Relaxed surfaces of Mn5Fe4Ge2Se5 (I4/mmm)

Miller indices refer to the conventional cell with roughly a = 3.9 Å, c = 38.3 Å. A slab's termination, or an adsorbate's site, needn't be the most stable one. Unless it was free, the lattice is the bulk crystal's, which may come from another functional.

A (001) slab (4 Fe, 2 Ge, 5 Mn and 5 Se atoms, net moment 15.1 μB), relaxed in r2SCAN with the first 6 atoms held:
16
Lattice="3.8426 0 0 0 3.8426 0 0 0 30.8613" pbc="T T F"
Ge 0 0 12.926
Fe 1.921 1.921 12.919
Se 1.921 1.921 15.531
Mn 0 0 15.602
Mn 1.921 1.921 18.217
Se 0 0 18.289
Se 0 0 7.109
Mn 1.921 1.921 7.249
Fe 0 0 9.743
Ge 1.921 1.921 9.825
Fe 1.921 0 11.357
Fe 0 1.921 11.357
Se 1.921 1.921 20.955
Mn 0 0 21.204
Mn 1.921 1.921 23.509
Se 0 0 23.844

A (001) slab (4 Fe, 2 Ge, 5 Mn and 5 Se atoms, net moment 15 μB), relaxed in r2SCAN with the first 6 atoms held:
16
Lattice="3.8426 0 0 0 3.8426 0 0 0 30.9583" pbc="T T F"
Mn 0 0 12.609
Se 1.921 1.921 12.644
Se 0 0 15.377
Mn 1.921 1.921 15.356
Fe 0 0 17.993
Ge 1.921 1.921 18.004
Se 1.921 1.921 7.119
Mn 0 0 7.325
Se 0 0 9.946
Mn 1.921 1.921 9.868
Fe 1.921 0 19.569
Fe 0 1.921 19.569
Ge 0 0 21.105
Fe 1.921 1.921 21.188
Mn 0 0 23.681
Se 1.921 1.921 23.823
